Relaxed crystal structures

Zr5Sb3S (P63/mcm), relaxed in PBEsol:
{"group": "P6_3/mcm", "cell": {"a": 8.369, "c": 6.028}, "sites": [["Zr", "4d", "1/3", "2/3", 0], ["Zr", "6g", 0.2483, 0, 0.25], ["Sb", "6g", 0.6011, 0, 0.25], ["S", "2b", 0, 0, 0]]}
